Relaxed structures from a DFT study of an adatom of S on free-standing monolayer TiS3

They can include metastable forms and reference structures, such as a clean host or a free molecule. Learned potentials proposed many of the starting structures, and made any amorphous part.

A slab (S145Ti48), relaxed in rev-vdW-DF2:
193
Lattice="20.3789 0 0 0 19.9702 0 0 0 22" pbc="T T F"
S 16.997 1.449 7.638
S 0.003 1.458 7.641
S 6.786 1.465 7.624
S 10.188 1.464 7.607
S 13.592 1.463 7.604
S 0.007 3.516 7.645
S 6.783 3.521 7.632
S 10.189 3.521 7.608
S 13.595 3.52 7.609
S 17.001 3.506 7.621
S 0 6.45 7.616
S 3.393 6.449 7.619
S 16.977 6.448 7.613
S 6.792 6.452 7.615
S 10.186 6.453 7.615
S 13.582 6.453 7.612
S 0.002 8.507 7.613
S 3.393 8.506 7.617
S 6.791 8.509 7.617
S 10.186 8.51 7.614
S 13.584 8.509 7.613
S 16.98 8.505 7.608
S 0.001 11.445 7.614
S 3.393 11.446 7.617
S 6.79 11.444 7.616
S 10.186 11.443 7.615
S 13.584 11.443 7.613
S 16.98 11.447 7.609
S 0.001 13.502 7.616
S 3.393 13.503 7.62
S 6.792 13.501 7.616
S 10.186 13.499 7.615
S 13.582 13.499 7.612
S 16.978 13.504 7.614
S 0.006 16.435 7.646
S 6.781 16.432 7.632
S 10.188 16.431 7.609
S 13.595 16.431 7.609
S 17.001 16.445 7.621
S 0.005 18.494 7.642
S 6.787 18.488 7.625
S 10.189 18.488 7.607
S 13.593 18.488 7.605
S 16.999 18.503 7.638
S 3.394 1.457 7.656
S 3.393 3.514 7.651
S 3.391 16.439 7.652
S 3.395 18.496 7.657
Ti 1.687 2.482 9.144
Ti 5.103 2.491 9.14
Ti 8.501 2.492 9.114
Ti 11.895 2.491 9.104
Ti 15.291 2.489 9.112
Ti 18.69 2.483 9.141
Ti 1.695 7.481 9.122
Ti 5.093 7.481 9.115
Ti 8.49 7.481 9.116
Ti 11.887 7.482 9.113
Ti 15.283 7.48 9.112
Ti 18.677 7.481 9.109
Ti 1.695 12.471 9.122
Ti 5.093 12.471 9.115
Ti 8.49 12.471 9.117
Ti 11.887 12.471 9.113
Ti 15.283 12.472 9.112
Ti 18.677 12.471 9.109
Ti 1.687 17.47 9.145
Ti 5.103 17.462 9.14
Ti 8.501 17.46 9.115
Ti 11.895 17.46 9.105
Ti 15.291 17.462 9.113
Ti 18.69 17.468 9.142
S 1.697 4.983 10.036
S 5.086 4.988 10.032
S 8.49 4.986 10.012
S 11.888 4.986 10.005
S 15.286 4.985 10.007
S 18.686 4.987 10.023
S 1.697 9.976 10.014
S 5.092 9.976 10.013
S 8.49 9.976 10.011
S 11.886 9.976 10.008
S 15.282 9.976 10.006
S 18.678 9.976 10.007
S 1.696 14.968 10.037
S 5.085 14.965 10.033
S 8.489 14.966 10.013
S 11.888 14.966 10.005
S 15.286 14.967 10.008
S 18.686 14.965 10.023
S 1.712 19.961 10.044
S 5.14 19.962 10.018
S 8.521 19.961 9.998
S 11.9 19.961 9.993
S 15.281 19.961 9.997
S 18.744 19.961 10.084
S 3.383 2.514 10.933
S 6.802 2.493 10.901
S 10.194 2.491 10.886
S 13.584 2.49 10.885
S 16.977 2.491 10.897
S 20.367 2.492 10.93
S 3.401 7.489 10.891
S 6.792 7.481 10.894
S 10.189 7.481 10.892
S 13.584 7.48 10.89
S 16.98 7.481 10.89
S 20.366 7.49 10.887
S 3.401 12.463 10.891
S 6.791 12.471 10.895
S 10.189 12.472 10.892
S 13.584 12.472 10.89
S 16.98 12.471 10.89
S 20.365 12.461 10.887
S 3.383 17.439 10.934
S 6.801 17.46 10.902
S 10.194 17.461 10.887
S 13.584 17.461 10.885
S 16.977 17.46 10.897
S 20.367 17.459 10.932
Ti -0.001 5.009 11.815
Ti 3.384 5.019 11.828
Ti 6.793 4.991 11.795
Ti 10.191 4.985 11.785
Ti 13.586 4.983 11.783
Ti 16.98 4.988 11.79
Ti -0.001 9.975 11.793
Ti 3.389 9.976 11.797
Ti 6.79 9.976 11.788
Ti 10.188 9.976 11.787
Ti 13.585 9.976 11.785
Ti 16.981 9.976 11.783
Ti -0.001 14.942 11.815
Ti 3.383 14.933 11.829
Ti 6.792 14.962 11.796
Ti 10.191 14.968 11.785
Ti 13.585 14.968 11.783
Ti 16.979 14.963 11.79
Ti 3.458 19.96 11.785
Ti 6.835 19.961 11.783
Ti 10.211 19.961 11.774
Ti 13.59 19.961 11.774
Ti 16.982 19.961 11.759
Ti 0.09 19.96 11.968
S 1.931 1.4 13.106
S 1.932 18.55 13.106
S 1.684 6.149 13.226
S 1.684 13.802 13.226
S 5.182 1.016 13.296
S 8.536 1.019 13.285
S 11.903 1.019 13.279
S 15.278 1.018 13.274
S 18.613 1.015 13.332
S 5.093 3.968 13.301
S 8.491 3.959 13.291
S 11.887 3.955 13.284
S 15.281 3.958 13.288
S 18.674 3.962 13.29
S 5.104 6.025 13.316
S 8.499 6.015 13.29
S 11.889 6.012 13.284
S 15.276 6.014 13.285
S 18.666 6.019 13.311
S 1.694 8.942 13.3
S 5.094 8.948 13.289
S 8.49 8.948 13.288
S 11.887 8.948 13.286
S 15.283 8.948 13.285
S 18.676 8.947 13.285
S 1.694 11.009 13.3
S 5.094 11.004 13.29
S 8.49 11.004 13.288
S 11.887 11.004 13.286
S 15.282 11.004 13.284
S 18.675 11.003 13.287
S 5.103 13.928 13.316
S 8.499 13.938 13.29
S 11.889 13.94 13.284
S 15.276 13.937 13.286
S 18.666 13.93 13.31
S 5.091 15.984 13.302
S 8.49 15.994 13.291
S 11.887 15.997 13.285
S 15.281 15.994 13.288
S 18.673 15.987 13.293
S 5.182 18.937 13.297
S 8.536 18.934 13.285
S 11.904 18.933 13.279
S 15.279 18.935 13.275
S 18.615 18.936 13.331
S 1.688 4.082 13.416
S 1.687 15.868 13.419
S 1.074 19.959 14.396

A slab (S241Ti80), relaxed in r2SCAN+rVV10:
321
Lattice="27.2093 0 0 0 25.0337 0 0 0 22" pbc="T T F"
S 6.792 1.479 7.639
S 10.198 1.48 7.614
S 13.604 1.479 7.604
S 17.011 1.478 7.603
S 20.419 1.477 7.611
S 6.786 3.514 7.642
S 10.196 3.516 7.614
S 13.605 3.515 7.604
S 17.013 3.514 7.604
S 20.421 3.513 7.614
S 23.83 3.498 7.633
S 0 6.478 7.619
S 3.399 6.477 7.623
S 6.802 6.48 7.618
S 10.201 6.483 7.614
S 13.602 6.485 7.609
S 17.004 6.484 7.607
S 20.406 6.482 7.61
S 23.805 6.475 7.616
S 0.001 8.514 7.609
S 3.399 8.513 7.612
S 6.801 8.516 7.614
S 10.2 8.518 7.612
S 13.603 8.52 7.609
S 17.005 8.52 7.607
S 20.408 8.517 7.608
S 23.807 8.511 7.605
S -0.002 11.49 7.599
S 3.402 11.49 7.601
S 6.807 11.49 7.605
S 10.205 11.49 7.609
S 13.604 11.49 7.609
S 17.003 11.49 7.607
S 20.402 11.49 7.605
S 23.802 11.49 7.6
S -0.002 13.526 7.599
S 3.403 13.526 7.601
S 6.807 13.526 7.605
S 10.205 13.526 7.609
S 13.603 13.525 7.609
S 17.003 13.525 7.607
S 20.402 13.525 7.605
S 23.802 13.526 7.6
S 0.001 16.502 7.609
S 3.399 16.503 7.612
S 6.801 16.5 7.614
S 10.2 16.497 7.612
S 13.603 16.495 7.609
S 17.006 16.496 7.607
S 20.408 16.498 7.608
S 23.807 16.504 7.605
S 0 18.538 7.619
S 3.4 18.538 7.623
S 6.802 18.536 7.618
S 10.201 18.533 7.615
S 13.602 18.531 7.609
S 17.004 18.531 7.607
S 20.406 18.534 7.609
S 23.806 18.54 7.615
S 6.786 21.502 7.642
S 10.196 21.5 7.614
S 13.605 21.5 7.604
S 17.013 21.502 7.603
S 20.42 21.503 7.614
S 23.83 21.517 7.633
S 6.792 23.537 7.639
S 10.198 23.535 7.614
S 13.604 23.536 7.604
S 17.011 23.537 7.603
S 20.419 23.538 7.611
S 0.007 1.472 7.659
S 3.399 1.471 7.672
S 23.829 1.463 7.652
S 0.007 3.508 7.659
S 3.394 3.507 7.662
S 0.007 21.507 7.658
S 3.394 21.509 7.662
S 0.007 23.544 7.659
S 3.4 23.544 7.671
S 23.829 23.553 7.651
Ti 8.507 2.498 9.125
Ti 11.908 2.498 9.108
Ti 15.31 2.496 9.103
Ti 18.712 2.495 9.107
Ti 22.115 2.493 9.123
Ti 1.698 7.503 9.12
Ti 5.101 7.504 9.116
Ti 8.502 7.501 9.117
Ti 11.904 7.502 9.112
Ti 15.305 7.502 9.108
Ti 18.706 7.501 9.108
Ti 22.106 7.5 9.112
Ti 25.505 7.503 9.111
Ti 1.699 12.508 9.1
Ti 5.104 12.508 9.102
Ti 8.504 12.508 9.11
Ti 11.904 12.508 9.111
Ti 15.304 12.508 9.109
Ti 18.704 12.508 9.107
Ti 22.104 12.508 9.104
Ti 25.504 12.508 9.098
Ti 1.698 17.512 9.12
Ti 5.101 17.512 9.116
Ti 8.502 17.514 9.117
Ti 11.904 17.513 9.112
Ti 15.305 17.513 9.108
Ti 18.706 17.514 9.108
Ti 22.107 17.516 9.111
Ti 25.506 17.512 9.111
Ti 8.507 22.518 9.125
Ti 11.908 22.518 9.108
Ti 15.31 22.519 9.103
Ti 18.712 22.52 9.107
Ti 22.115 22.522 9.122
Ti 1.691 2.488 9.162
Ti 5.105 2.498 9.155
Ti 25.519 2.489 9.16
Ti 1.691 22.528 9.162
Ti 5.105 22.518 9.155
Ti 25.519 22.526 9.159
S 1.698 5.001 10.043
S 5.093 5.004 10.039
S 8.5 5 10.018
S 11.904 4.999 10.005
S 15.306 4.999 10
S 18.707 4.999 10.002
S 22.11 4.998 10.012
S 25.513 5.003 10.03
S 1.7 10.007 10.001
S 5.102 10.008 10.003
S 8.503 10.005 10.006
S 11.903 10.005 10.006
S 15.304 10.005 10.004
S 18.705 10.005 10.002
S 22.105 10.005 10
S 25.505 10.009 9.998
S 1.7 15.009 10.001
S 5.103 15.008 10.003
S 8.503 15.011 10.006
S 11.904 15.011 10.006
S 15.304 15.011 10.003
S 18.705 15.011 10.002
S 22.105 15.011 10
S 25.505 15.007 9.998
S 1.698 20.014 10.042
S 5.093 20.012 10.039
S 8.501 20.016 10.018
S 11.904 20.016 10.005
S 15.306 20.017 10
S 18.707 20.017 10.002
S 22.11 20.017 10.012
S 25.512 20.012 10.03
S 5.134 25.025 10.042
S 8.528 25.025 10.012
S 11.917 25.025 9.998
S 15.312 25.025 9.994
S 18.707 25.025 9.999
S 22.102 25.024 10.011
S 1.712 25.025 10.067
S 25.571 25.024 10.105
S 3.39 2.522 10.94
S 6.812 2.5 10.905
S 10.211 2.498 10.884
S 13.609 2.496 10.873
S 17.007 2.496 10.872
S 20.405 2.496 10.882
S 23.803 2.498 10.902
S 27.202 2.505 10.938
S 3.405 7.518 10.883
S 6.802 7.505 10.886
S 10.205 7.502 10.882
S 13.605 7.502 10.878
S 17.005 7.502 10.876
S 20.405 7.502 10.878
S 23.806 7.505 10.881
S 27.199 7.519 10.878
S 3.404 12.508 10.865
S 6.802 12.508 10.875
S 10.204 12.508 10.879
S 13.605 12.508 10.879
S 17.005 12.508 10.877
S 20.405 12.508 10.874
S 23.805 12.508 10.871
S 27.202 12.508 10.863
S 3.405 17.498 10.882
S 6.802 17.511 10.886
S 10.205 17.513 10.883
S 13.605 17.514 10.878
S 17.005 17.514 10.876
S 20.405 17.513 10.878
S 23.806 17.51 10.881
S 27.199 17.497 10.878
S 3.39 22.494 10.939
S 6.812 22.515 10.905
S 10.211 22.518 10.884
S 13.609 22.519 10.873
S 17.007 22.52 10.872
S 20.405 22.519 10.882
S 23.803 22.517 10.902
S 27.202 22.51 10.938
Ti -0.002 5.033 11.81
Ti 3.389 5.042 11.822
Ti 6.803 5.009 11.793
Ti 10.207 5 11.779
Ti 13.607 4.998 11.77
Ti 17.006 4.997 11.769
Ti 20.405 4.999 11.775
Ti 23.804 5.007 11.787
Ti -0.002 10.015 11.77
Ti 3.398 10.015 11.773
Ti 6.801 10.009 11.774
Ti 10.203 10.006 11.775
Ti 13.605 10.005 11.773
Ti 17.006 10.005 11.771
Ti 20.406 10.005 11.77
Ti 23.806 10.009 11.768
Ti -0.002 15 11.77
Ti 3.398 15 11.773
Ti 6.801 15.006 11.774
Ti 10.203 15.01 11.775
Ti 13.605 15.011 11.773
Ti 17.006 15.011 11.771
Ti 20.406 15.01 11.77
Ti 23.806 15.006 11.768
Ti -0.002 19.982 11.81
Ti 3.389 19.974 11.822
Ti 6.802 20.007 11.793
Ti 10.207 20.016 11.779
Ti 13.607 20.018 11.77
Ti 17.006 20.018 11.769
Ti 20.405 20.016 11.774
Ti 23.804 20.008 11.787
Ti 3.452 25.025 11.808
Ti 6.842 25.024 11.79
Ti 10.227 25.024 11.774
Ti 13.617 25.024 11.765
Ti 17.009 25.024 11.764
Ti 20.402 25.024 11.774
Ti 23.804 25.024 11.77
Ti 0.09 25.024 11.978
S 1.927 1.402 13.134
S 1.925 23.612 13.133
S 1.686 6.17 13.211
S 1.697 11.064 13.242
S 1.698 13.952 13.243
S 1.687 18.846 13.211
S 5.189 1.006 13.306
S 8.552 1.008 13.286
S 11.93 1.008 13.272
S 15.314 1.009 13.267
S 18.7 1.008 13.272
S 22.09 1.007 13.279
S 25.444 1.005 13.336
S 5.098 4 13.299
S 8.504 3.987 13.288
S 11.907 3.981 13.276
S 15.306 3.979 13.27
S 18.703 3.98 13.273
S 22.103 3.987 13.285
S 25.501 3.996 13.289
S 5.11 6.035 13.313
S 8.514 6.023 13.285
S 11.912 6.016 13.275
S 15.307 6.015 13.271
S 18.701 6.016 13.273
S 22.094 6.022 13.28
S 25.493 6.031 13.309
S 1.698 9.032 13.31
S 5.099 8.995 13.271
S 8.501 8.991 13.276
S 11.904 8.987 13.275
S 15.305 8.987 13.273
S 18.706 8.987 13.272
S 22.108 8.991 13.272
S 25.507 8.993 13.267
S 5.1 11.03 13.276
S 8.503 11.026 13.275
S 11.905 11.023 13.275
S 15.306 11.022 13.273
S 18.705 11.023 13.272
S 22.105 11.026 13.27
S 25.506 11.029 13.273
S 5.1 13.986 13.275
S 8.503 13.99 13.275
S 11.905 13.993 13.275
S 15.306 13.993 13.273
S 18.706 13.992 13.272
S 22.106 13.99 13.27
S 25.506 13.986 13.272
S 1.698 15.984 13.309
S 5.099 16.021 13.272
S 8.501 16.025 13.276
S 11.904 16.028 13.275
S 15.305 16.029 13.273
S 18.706 16.028 13.272
S 22.107 16.025 13.271
S 25.507 16.021 13.267
S 5.11 18.981 13.314
S 8.515 18.993 13.285
S 11.912 18.999 13.275
S 15.307 19.001 13.271
S 18.701 18.999 13.272
S 22.095 18.993 13.28
S 25.494 18.983 13.308
S 5.097 21.017 13.298
S 8.504 21.029 13.288
S 11.907 21.035 13.276
S 15.305 21.036 13.27
S 18.703 21.035 13.273
S 22.102 21.029 13.284
S 25.5 21.019 13.29
S 5.186 24.011 13.307
S 8.55 24.007 13.287
S 11.929 24.007 13.272
S 15.314 24.007 13.267
S 18.7 24.007 13.272
S 22.09 24.008 13.279
S 25.444 24.01 13.336
S 1.688 4.14 13.423
S 1.687 20.876 13.423
S 1.1 25.024 14.401
